Relaxed surfaces of Sr2Ag5Sn3 (Ibam)

Miller indices refer to the conventional cell with roughly a = 11.8 Å, b = 13.0 Å, c = 6.7 Å. A slab's termination, or an adsorbate's site, needn't be the most stable one. Unless it was free, the lattice is the bulk crystal's, which may come from another functional.

A (101) slab (20 Ag, 12 Sn and 8 Sr atoms), relaxed in r2SCAN:
40
Lattice="9.3014 0 0 0.3297 9.2955 0 0 0 25.4961" pbc="T T F"
Sn 5.662 2.978 7.465
Ag 0.69 8.153 8.123
Sn 7.344 7.491 8.209
Ag 5.262 0.425 8.434
Sr 4.065 6.209 8.429
Sr 8.823 2.02 8.658
Ag 3.249 2.727 8.696
Ag 0.221 5.605 8.896
Sn 2.56 0.09 8.99
Ag 6.892 4.757 9.041
Sn 2.029 4.391 10.513
Ag 7.302 9.125 10.585
Ag 1.807 1.67 11.213
Sn 6.64 6.501 11.228
Ag 4.455 8.542 11.175
Sr 5.251 2.799 11.32
Ag 8.586 4.232 11.314
Sr 0.948 7.685 11.525
Ag 3.952 5.833 11.882
Sn 8.41 1.564 12.099
Sn 3.257 0.719 13.397
Ag 8.045 5.746 13.615
Sr 1.748 3.894 13.971
Ag 3.41 7.347 14.182
Sr 6.745 8.78 14.176
Ag 0.559 0.613 14.283
Ag 7.541 3.037 14.321
Sn 5.357 5.078 14.268
Ag 4.695 2.454 14.912
Sn 0.666 7.187 14.983
Sn 9.107 2.193 16.506
Ag 5.105 6.822 16.455
Ag 2.474 5.974 16.6
Sr 2.844 0.263 16.838
Ag 8.748 8.852 16.8
Ag 6.405 1.859 17.062
Sr 7.932 5.37 17.067
Sn 4.653 4.088 17.287
Ag 2.005 3.426 17.374
Sn 6.334 8.601 18.032

A (010) slab (20 Ag, 12 Sn and 8 Sr atoms), relaxed in r2SCAN:
40
Lattice="6.6339 0 0 0 11.6257 0 0 0 28.7364" pbc="T T F"
Ag 1.658 0 7.984
Ag 4.975 0 7.984
Sn 3.317 1.71 9.227
Sn 0 9.915 9.227
Sr 0 2.837 9.613
Sr 3.317 8.789 9.613
Ag 3.317 4.325 9.676
Ag 0 7.301 9.676
Ag 1.658 0 10.936
Ag 4.975 0 10.936
Sn 1.658 5.813 11.255
Sn 4.975 5.813 11.255
Sr 3.317 2.707 12.7
Ag 0 4.03 12.705
Ag 3.317 7.595 12.705
Sr 0 8.919 12.7
Sn 0 1.324 12.806
Sn 3.317 10.302 12.806
Ag 1.658 5.813 14.135
Ag 4.975 5.813 14.135
Ag 1.658 0 14.601
Ag 4.975 0 14.601
Sn 3.317 4.489 15.93
Sn 0 7.137 15.93
Ag 3.317 1.783 16.032
Sr 0 3.106 16.037
Sr 3.317 8.52 16.037
Ag 0 9.843 16.032
Sn 1.658 0 17.481
Sn 4.975 0 17.481
Ag 1.658 5.813 17.8
Ag 4.975 5.813 17.8
Ag 0 1.488 19.061
Sr 3.317 2.976 19.124
Sr 0 8.65 19.124
Ag 3.317 10.138 19.061
Sn 0 4.103 19.509
Sn 3.317 7.523 19.509
Ag 1.658 5.813 20.752
Ag 4.975 5.813 20.752

A (011) slab (20 Ag, 12 Sn and 8 Sr atoms), relaxed in r2SCAN with the first 14 atoms held:
40
Lattice="9.3014 0 0 -2.036 9.0758 0 0 0 27.0119" pbc="T T F"
Sn 0.641 5.088 11.352
Sn 5.407 3.118 12.031
Ag -0.262 7.655 12.031
Sn 6.337 7.974 12.709
Sr 1.798 2.101 12.774
Ag 4.83 5.747 12.82
Ag 7.505 1.438 13.411
Ag 2.126 5.744 13.601
Ag 4.801 1.435 14.192
Sr 7.833 5.081 14.237
Sn 1.258 8.283 14.303
Sn 4.224 4.064 14.981
Ag -1.445 8.602 14.981
Sn -0.311 2.094 15.66
Sn 3.103 6.158 8.137
Ag 4.575 3.925 8.152
Sr 0.931 3.291 8.525
Ag 4.25 8.603 8.576
Sn 6.558 2.263 8.972
Ag 0.747 6.851 9.253
Sn 1.701 0.201 9.675
Sr 6.628 6.095 9.839
Ag 3.817 1.925 9.953
Ag 8.333 0.487 10.366
Ag 3.332 4.727 10.673
Ag 8.044 3.193 11.168
Sr 3.059 8.373 11.421
Sr 4.536 7.885 15.59
Ag 1.587 3.989 15.844
Ag 6.299 2.455 16.339
Ag 1.298 6.695 16.646
Ag 5.814 5.257 17.059
Sr 3.003 1.087 17.173
Sn -1.371 6.981 17.337
Ag 8.884 0.331 17.759
Sn 3.073 4.919 18.04
Ag 3.345 7.655 18.436
Sr -0.602 3.891 18.487
Sn 6.528 1.024 18.875
Ag 5.056 3.257 18.86

A (021) slab (50 Ag, 30 Sn and 20 Sr atoms), relaxed in r2SCAN with the first 20 atoms held:
100
Lattice="11.6257 0 0 0 18.5184 0 0 0 24.9551" pbc="T T F"
Ag 0 5.963 12.328
Ag 5.813 15.223 12.328
Sn 10.185 3.593 12.385
Ag 9.933 8.212 12.396
Sn 7.253 12.853 12.385
Ag 7.505 17.471 12.396
Ag 0 1.188 12.478
Sn 5.813 1.188 12.478
Sr 2.763 3.494 12.487
Sr 3.049 8.142 12.468
Sn 0 10.447 12.478
Ag 5.813 10.447 12.478
Sr 3.049 12.753 12.487
Sr 2.763 17.401 12.468
Ag 7.505 3.424 12.559
Ag 5.813 5.672 12.627
Sn 7.253 8.042 12.57
Ag 9.933 12.683 12.559
Ag 0 14.931 12.627
Sn 10.185 17.302 12.57
Sn 6.998 8.537 7.49
Sn 10.44 17.797 7.49
Sn 6.746 3.491 7.69
Sn 10.693 12.75 7.69
Ag 11.338 1.821 7.833
Ag 9.473 3.959 7.837
Sn 0.043 5.736 7.756
Ag 6.101 11.08 7.833
Ag 7.966 13.218 7.837
Sn 5.77 14.995 7.756
Ag 5.881 6.08 7.87
Ag 11.558 15.339 7.87
Sr 3.116 3.475 8.009
Ag 9.674 7.889 8.017
Sr 3.151 8.003 8.036
Sr 2.697 12.734 8.009
Ag 7.764 17.149 8.017
Sr 2.662 17.262 8.036
Ag 6.047 0.945 8.333
Ag 11.391 10.205 8.333
Ag 11.502 3.734 9.909
Ag 5.936 12.993 9.909
Sn 1.347 1.244 10.016
Ag 1.773 5.805 10.043
Sn 4.466 10.503 10.016
Ag 4.04 15.065 10.043
Sr 8.893 1.218 10.129
Sn 0.007 7.958 10.113
Sr 8.546 10.477 10.129
Sn 5.806 17.217 10.113
Ag 4.038 0.952 10.223
Sr 8.506 5.817 10.223
Ag 5.861 8.092 10.168
Ag 1.775 10.212 10.223
Sr 8.932 15.076 10.223
Ag 11.577 17.351 10.168
Sn 4.472 5.609 10.253
Sn 1.341 14.868 10.253
Ag 5.801 3.17 10.359
Ag 0.012 12.429 10.359
Ag 0.012 8.466 14.596
Ag 5.801 17.725 14.596
Ag 4.038 1.424 14.732
Sr 8.932 5.819 14.732
Sn 1.341 6.027 14.702
Ag 1.775 10.683 14.732
Sr 8.506 15.078 14.732
Sn 4.472 15.286 14.702
Sr 8.893 1.159 14.826
Ag 11.577 3.544 14.787
Sn 5.806 3.678 14.842
Sr 8.546 10.418 14.826
Ag 5.861 12.803 14.787
Sn 0.007 12.937 14.842
Sn 1.347 1.133 14.939
Ag 4.04 5.83 14.912
Sn 4.466 10.392 14.939
Ag 1.773 15.09 14.912
Ag 5.936 7.902 15.046
Ag 11.502 17.161 15.046
Ag 6.047 1.431 16.622
Ag 11.391 10.69 16.622
Sr 2.662 3.633 16.919
Ag 7.764 3.746 16.938
Sr 2.697 8.161 16.946
Sr 3.151 12.892 16.919
Ag 9.674 13.005 16.938
Sr 3.116 17.42 16.946
Ag 11.338 0.555 17.122
Ag 11.558 5.556 17.085
Ag 7.966 7.677 17.118
Ag 6.101 9.815 17.122
Ag 5.881 14.815 17.085
Ag 9.473 16.936 17.118
Sn 5.77 5.9 17.199
Sn 0.043 15.159 17.199
Sn 10.693 8.145 17.265
Sn 6.746 17.404 17.265
Sn 10.44 3.098 17.465
Sn 6.998 12.358 17.465
